Relaxed structures from a DFT study of BuNH2 adsorbed on W(110), with half a layer of O in threefold hollows (2×1)

They can include metastable forms and reference structures, such as a clean host or a free molecule. Learned potentials proposed many of the starting structures, and made any amorphous part.

A slab (C4H11NO8W64), relaxed in r2SCAN+rVV10 with the first 32 atoms held:
88
Lattice="10.9511 0 0 -3.6504 10.3248 0 0 0 29" pbc="T T F"
W 0.913 1.291 5
W 3.65 1.291 5
W 6.388 1.291 5
W 9.126 1.291 5
W 0 3.872 5
W 2.738 3.872 5
W 5.476 3.872 5
W 8.213 3.872 5
W -0.913 6.453 5
W 1.825 6.453 5
W 4.563 6.453 5
W 7.301 6.453 5
W -1.825 9.034 5
W 0.913 9.034 5
W 3.65 9.034 5
W 6.388 9.034 5
W 0 0 7.235
W 2.738 0 7.235
W 5.476 0 7.235
W 8.213 0 7.235
W -0.913 2.581 7.235
W 1.825 2.581 7.235
W 4.563 2.581 7.235
W 7.301 2.581 7.235
W -1.825 5.162 7.235
W 0.913 5.162 7.235
W 3.65 5.162 7.235
W 6.388 5.162 7.235
W -2.738 7.744 7.235
W 0 7.744 7.235
W 2.738 7.744 7.235
W 5.476 7.744 7.235
W 0.9 1.301 9.502
W 3.629 1.308 9.466
W 6.376 1.3 9.494
W 9.107 1.297 9.454
W -0.021 3.893 9.507
W 2.717 3.881 9.46
W 5.465 3.879 9.497
W 8.202 3.889 9.473
W -0.917 6.466 9.501
W 1.809 6.466 9.455
W 4.555 6.462 9.49
W 7.301 6.456 9.471
W -1.834 9.047 9.498
W 3.641 9.043 9.496
W 6.372 9.045 9.456
W 0.897 9.057 9.451
W 9.928 2.647 11.649
W 5.374 0.086 11.659
W 10.849 0.081 11.666
W 7.304 2.543 11.7
W 1.826 2.556 11.725
W 4.454 2.664 11.672
W 0.921 5.136 11.702
W 6.368 5.127 11.686
W 3.533 5.244 11.657
W 0.019 7.724 11.69
W 5.486 7.718 11.701
W 2.644 7.83 11.653
W 8.117 7.82 11.652
W -0.903 10.303 11.719
W 4.578 10.294 11.712
W 8.992 5.205 11.822
O 1.324 0.899 12.869
O 6.808 0.893 12.857
O 0.401 3.482 12.878
O 5.924 3.485 12.875
O -0.359 6.142 12.885
O 4.992 6.062 12.851
O -1.391 8.645 12.857
O 4.073 8.644 12.857
H 7.293 7.199 13.999
N 8.691 4.881 14.101
H -1.44 4.301 14.282
H 7.882 4.289 14.282
H -1.377 6.622 14.847
H 6.191 9.326 14.794
C 7.444 6.837 15.031
C 8.705 6.009 15.082
H 6.56 6.224 15.248
H -2.551 8.627 15.714
C 6.269 8.93 15.811
C 7.502 8.047 15.952
H 5.353 8.369 16.011
H 8.843 5.595 16.087
H 6.306 9.779 16.495
H 7.61 7.713 16.99

A slab (C4H11NO8W64), relaxed in r2SCAN+rVV10 with the first 32 atoms held:
88
Lattice="10.9511 0 0 -3.6504 10.3248 0 0 0 29" pbc="T T F"
W 0.913 1.291 5
W 3.65 1.291 5
W 6.388 1.291 5
W 9.126 1.291 5
W 0 3.872 5
W 2.738 3.872 5
W 5.476 3.872 5
W 8.213 3.872 5
W -0.913 6.453 5
W 1.825 6.453 5
W 4.563 6.453 5
W 7.301 6.453 5
W -1.825 9.034 5
W 0.913 9.034 5
W 3.65 9.034 5
W 6.388 9.034 5
W 0 0 7.235
W 2.738 0 7.235
W 5.476 0 7.235
W 8.213 0 7.235
W -0.913 2.581 7.235
W 1.825 2.581 7.235
W 4.563 2.581 7.235
W 7.301 2.581 7.235
W -1.825 5.162 7.235
W 0.913 5.162 7.235
W 3.65 5.162 7.235
W 6.388 5.162 7.235
W -2.738 7.744 7.235
W 0 7.744 7.235
W 2.738 7.744 7.235
W 5.476 7.744 7.235
W 0.901 1.3 9.494
W 3.631 1.298 9.454
W 6.375 1.301 9.502
W 9.105 1.308 9.466
W -0.011 3.879 9.497
W 2.726 3.889 9.473
W 5.454 3.893 9.507
W 8.192 3.881 9.46
W -0.921 6.462 9.49
W 1.825 6.456 9.471
W 4.558 6.467 9.501
W 7.284 6.466 9.455
W -1.835 9.043 9.496
W 0.896 9.045 9.456
W 3.642 9.047 9.498
W 6.373 9.058 9.451
W 4.452 2.647 11.649
W 5.374 0.081 11.666
W 10.849 0.087 11.659
W 1.828 2.543 11.7
W 7.301 2.557 11.725
W 9.929 2.665 11.672
W 0.892 5.127 11.686
W 6.396 5.136 11.702
W 9.008 5.245 11.657
W 0.01 7.718 11.7
W 5.495 7.725 11.69
W 2.641 7.821 11.652
W 8.12 7.83 11.653
W -0.898 10.294 11.712
W 4.572 10.303 11.719
W 3.515 5.205 11.823
O 1.333 0.893 12.857
O 6.798 0.9 12.87
O 0.449 3.485 12.875
O 5.877 3.482 12.879
O -0.483 6.062 12.851
O 5.115 6.143 12.885
O -1.402 8.644 12.856
O 4.085 8.646 12.856
H 1.818 7.197 13.992
N 3.215 4.881 14.102
H 2.407 4.286 14.282
H 4.036 4.303 14.285
H 4.098 6.62 14.849
H 0.732 9.333 14.765
C 1.969 6.842 15.027
C 3.227 6.01 15.081
H 1.083 6.235 15.25
H 2.936 8.633 15.691
C 0.807 8.95 15.787
C 2.035 8.061 15.936
H -0.113 8.398 15.993
H 3.36 5.596 16.087
H 0.851 9.806 16.46
H 2.142 7.736 16.978

A slab (C4H11NO8W64), relaxed in r2SCAN+rVV10 with the first 32 atoms held:
88
Lattice="10.9511 0 0 -3.6504 10.3248 0 0 0 29" pbc="T T F"
W 0.913 1.291 5
W 3.65 1.291 5
W 6.388 1.291 5
W 9.126 1.291 5
W 0 3.872 5
W 2.738 3.872 5
W 5.476 3.872 5
W 8.213 3.872 5
W -0.913 6.453 5
W 1.825 6.453 5
W 4.563 6.453 5
W 7.301 6.453 5
W -1.825 9.034 5
W 0.913 9.034 5
W 3.65 9.034 5
W 6.388 9.034 5
W 0 0 7.235
W 2.738 0 7.235
W 5.476 0 7.235
W 8.213 0 7.235
W -0.913 2.581 7.235
W 1.825 2.581 7.235
W 4.563 2.581 7.235
W 7.301 2.581 7.235
W -1.825 5.162 7.235
W 0.913 5.162 7.235
W 3.65 5.162 7.235
W 6.388 5.162 7.235
W -2.738 7.744 7.235
W 0 7.744 7.235
W 2.738 7.744 7.235
W 5.476 7.744 7.235
W 0.9 1.301 9.501
W 3.631 1.305 9.465
W 6.377 1.299 9.494
W 9.108 1.299 9.457
W -0.022 3.894 9.508
W 2.718 3.881 9.459
W 5.465 3.878 9.494
W 8.202 3.889 9.472
W -0.917 6.467 9.505
W 1.808 6.468 9.457
W 4.555 6.463 9.492
W 7.301 6.457 9.471
W -1.832 9.048 9.495
W 3.641 9.043 9.498
W 6.37 9.045 9.455
W 0.897 9.057 9.455
W 8.118 7.837 11.64
W 5.373 0.084 11.662
W 10.852 0.077 11.668
W 7.296 2.547 11.694
W 1.834 2.554 11.715
W 4.453 2.662 11.671
W 9.925 2.659 11.653
W 0.92 5.141 11.705
W 6.365 5.13 11.679
W 3.536 5.248 11.656
W 0.015 7.72 11.7
W 5.495 7.717 11.711
W 2.647 7.829 11.658
W -0.903 10.3 11.721
W 4.579 10.294 11.709
W 8.995 5.194 11.824
O 1.322 0.903 12.869
O 6.818 0.897 12.856
O 0.437 3.482 12.865
O 5.919 3.487 12.871
O -0.383 6.131 12.898
O 4.991 6.058 12.856
O -1.399 8.639 12.861
O 4.075 8.646 12.859
H 9.006 2.504 14.049
N 8.486 5.094 14.101
H 7.526 4.796 14.274
H 8.522 6.084 14.333
H -0.546 4.535 14.742
H 9.734 0.2 14.8
C 9.066 2.881 15.086
C 9.377 4.361 15.056
H 0.137 2.235 15.347
H 8.069 2.705 15.51
C 9.793 0.581 15.825
C 10.118 2.068 15.826
H 9.249 4.792 16.054
H 10.56 0.006 16.347
H 8.831 0.382 16.302
H -0.745 2.434 16.856

A slab (C4H11NO8W64), relaxed in r2SCAN+rVV10 with the first 32 atoms held:
88
Lattice="10.9511 0 0 -3.6504 10.3248 0 0 0 29" pbc="T T F"
W 0.913 1.291 5
W 3.65 1.291 5
W 6.388 1.291 5
W 9.126 1.291 5
W 0 3.872 5
W 2.738 3.872 5
W 5.476 3.872 5
W 8.213 3.872 5
W -0.913 6.453 5
W 1.825 6.453 5
W 4.563 6.453 5
W 7.301 6.453 5
W -1.825 9.034 5
W 0.913 9.034 5
W 3.65 9.034 5
W 6.388 9.034 5
W 0 0 7.235
W 2.738 0 7.235
W 5.476 0 7.235
W 8.213 0 7.235
W -0.913 2.581 7.235
W 1.825 2.581 7.235
W 4.563 2.581 7.235
W 7.301 2.581 7.235
W -1.825 5.162 7.235
W 0.913 5.162 7.235
W 3.65 5.162 7.235
W 6.388 5.162 7.235
W -2.738 7.744 7.235
W 0 7.744 7.235
W 2.738 7.744 7.235
W 5.476 7.744 7.235
W 0.901 1.299 9.493
W 3.632 1.298 9.455
W 6.375 1.302 9.501
W 9.104 1.309 9.461
W -0.011 3.879 9.495
W 2.726 3.888 9.473
W 5.454 3.894 9.508
W 8.191 3.883 9.46
W -0.92 6.461 9.492
W 1.825 6.455 9.472
W 4.558 6.467 9.504
W 7.283 6.466 9.456
W -1.834 9.043 9.496
W 0.897 9.043 9.456
W 3.643 9.047 9.496
W 6.373 9.057 9.451
W 5.375 0.078 11.665
W 10.851 0.087 11.656
W 1.826 2.54 11.698
W 4.454 2.649 11.652
W 7.3 2.559 11.722
W 9.926 2.662 11.666
W 0.891 5.122 11.687
W 6.393 5.139 11.708
W 9.006 5.246 11.659
W 0.01 7.714 11.702
W 5.497 7.726 11.691
W 2.641 7.819 11.655
W 8.121 7.83 11.654
W -0.895 10.292 11.713
W 4.575 10.307 11.713
W 3.508 5.198 11.821
O 4.097 8.663 12.847
O 1.334 0.89 12.857
O 6.8 0.902 12.864
O 0.433 3.473 12.866
O 5.88 3.483 12.878
O -0.48 6.059 12.858
O 5.107 6.149 12.897
O -1.397 8.641 12.86
H 2.071 7.349 13.957
N 3.194 4.878 14.115
H 3.164 3.867 14.232
H 4.111 5.181 14.446
H 1.168 5.13 14.613
H 0.947 9.46 14.696
C 2.137 5.477 14.979
C 2.19 6.986 14.995
H 3.173 7.343 15.321
H 0.112 7.232 15.457
C 1.09 9.133 15.731
C 1.074 7.613 15.818
H 2.256 5.09 15.998
H 2.044 9.541 16.073
H 0.292 9.575 16.329
H 1.166 7.293 16.862

A slab (C4H11NO8W64), relaxed in rev-vdW-DF2 with the first 32 atoms held:
88
Lattice="10.9873 0 0 -3.6624 10.3589 0 0 0 29.0957" pbc="T T F"
W 0.916 1.295 5.017
W 3.662 1.295 5.017
W 6.409 1.295 5.017
W 9.156 1.295 5.017
W 0 3.885 5.017
W 2.747 3.885 5.017
W 5.494 3.885 5.017
W 8.24 3.885 5.017
W -0.916 6.474 5.017
W 1.831 6.474 5.017
W 4.578 6.474 5.017
W 7.325 6.474 5.017
W -1.831 9.064 5.017
W 0.916 9.064 5.017
W 3.662 9.064 5.017
W 6.409 9.064 5.017
W 0 0 7.259
W 2.747 0 7.259
W 5.494 0 7.259
W 8.24 0 7.259
W -0.916 2.59 7.259
W 1.831 2.59 7.259
W 4.578 2.59 7.259
W 7.325 2.59 7.259
W -1.831 5.179 7.259
W 0.916 5.179 7.259
W 3.662 5.179 7.259
W 6.409 5.179 7.259
W -2.747 7.77 7.259
W 0 7.77 7.259
W 2.747 7.77 7.259
W 5.494 7.77 7.259
W 0.903 1.305 9.523
W 3.642 1.302 9.483
W 6.395 1.305 9.531
W 9.134 1.314 9.494
W -0.012 3.891 9.525
W 2.734 3.904 9.502
W 5.472 3.906 9.534
W 8.218 3.895 9.488
W -0.925 6.483 9.52
W 1.831 6.479 9.499
W 4.572 6.487 9.53
W 7.307 6.489 9.484
W -1.842 9.073 9.525
W 0.899 9.076 9.485
W 3.653 9.077 9.528
W 6.393 9.09 9.479
W 5.387 0.086 11.704
W 10.88 0.094 11.697
W 1.828 2.556 11.733
W 4.462 2.66 11.683
W 9.957 2.681 11.708
W 0.889 5.147 11.719
W 6.409 5.157 11.733
W 9.034 5.269 11.696
W 0.006 7.747 11.733
W 2.647 7.849 11.69
W 5.508 7.756 11.721
W 8.142 7.865 11.689
W -0.906 10.332 11.744
W 7.32 2.57 11.757
W 4.582 10.342 11.751
W 3.518 5.226 11.862
O 1.34 0.9 12.902
O 6.824 0.907 12.914
O 0.449 3.499 12.92
O 5.9 3.497 12.923
O -0.485 6.086 12.896
O 5.131 6.172 12.926
O -1.403 8.676 12.9
O 4.099 8.68 12.9
N 3.249 4.854 14.148
H 1.841 7.175 14.075
H 2.435 4.248 14.316
H 4.08 4.27 14.321
H 4.137 6.589 14.929
H 0.714 9.296 14.909
C 1.995 6.804 15.113
C 3.258 5.969 15.15
H 1.104 6.187 15.333
H 2.958 8.604 15.796
C 0.817 8.895 15.931
C 2.059 8.012 16.044
H 3.395 5.533 16.155
H -0.1 8.328 16.153
H 0.868 9.748 16.621
H 2.186 7.669 17.086

A slab (C4H11NO8W64), relaxed in vdW-DF2 with the first 32 atoms held:
88
Lattice="11.2424 0 0 -3.7475 10.5994 0 0 0 29.7714" pbc="T T F"
W 0.937 1.325 5.133
W 3.747 1.325 5.133
W 6.558 1.325 5.133
W 9.369 1.325 5.133
W 0 3.975 5.133
W 2.811 3.975 5.133
W 5.622 3.975 5.133
W 8.431 3.975 5.133
W -0.937 6.625 5.133
W 1.873 6.625 5.133
W 4.684 6.625 5.133
W 7.495 6.625 5.133
W -1.874 9.274 5.133
W 0.937 9.274 5.133
W 3.747 9.274 5.133
W 6.558 9.274 5.133
W 0 0 7.428
W 2.811 0 7.428
W 5.622 0 7.428
W 8.431 0 7.428
W -0.937 2.65 7.428
W 1.873 2.65 7.428
W 4.684 2.65 7.428
W 7.495 2.65 7.428
W -1.874 5.299 7.428
W 0.937 5.299 7.428
W 3.747 5.299 7.428
W 6.558 5.299 7.428
W -2.811 7.95 7.428
W 0 7.95 7.428
W 2.811 7.95 7.428
W 5.622 7.95 7.428
W 0.927 1.335 9.748
W 3.727 1.332 9.705
W 9.346 1.344 9.716
W 2.798 3.996 9.727
W 8.409 3.985 9.708
W -0.944 6.633 9.743
W 1.875 6.628 9.722
W 7.478 6.641 9.705
W 0.92 9.286 9.706
W 6.542 9.301 9.699
W 6.546 1.335 9.756
W -0.009 3.983 9.75
W 5.602 3.997 9.76
W 4.68 6.637 9.758
W -1.882 9.284 9.75
W 3.741 9.288 9.752
W 5.505 0.086 11.98
W 11.123 0.094 11.97
W 1.886 2.603 12.011
W 7.508 2.621 12.034
W 4.556 2.716 11.955
W 10.177 2.741 11.98
W 0.929 5.254 12.002
W 6.578 5.269 12.009
W 9.234 5.389 11.967
W 0.03 7.917 12.01
W 5.656 7.93 11.999
W 2.701 8.032 11.961
W 8.326 8.049 11.961
W -0.908 10.562 12.023
W 4.706 10.573 12.028
W 3.581 5.341 12.146
O 1.373 0.908 13.182
O 6.984 0.917 13.193
O 0.456 3.564 13.198
O 6.04 3.568 13.2
O -0.501 6.213 13.172
O 5.265 6.312 13.205
O -1.428 8.864 13.182
O 4.191 8.868 13.179
N 3.409 4.939 14.525
H 2.675 4.261 14.739
H 4.297 4.456 14.678
H 1.442 6.767 14.719
H 3.972 6.879 15.152
C 3.323 6.087 15.523
C 1.886 6.585 15.7
H -0.087 8.595 15.681
H 2.422 8.653 16.025
H 1.274 5.806 16.174
H 3.726 5.742 16.48
C 1.809 7.89 16.519
C 0.362 8.404 16.66
H -0.266 7.67 17.174
H 0.33 9.333 17.233
H 2.246 7.732 17.511
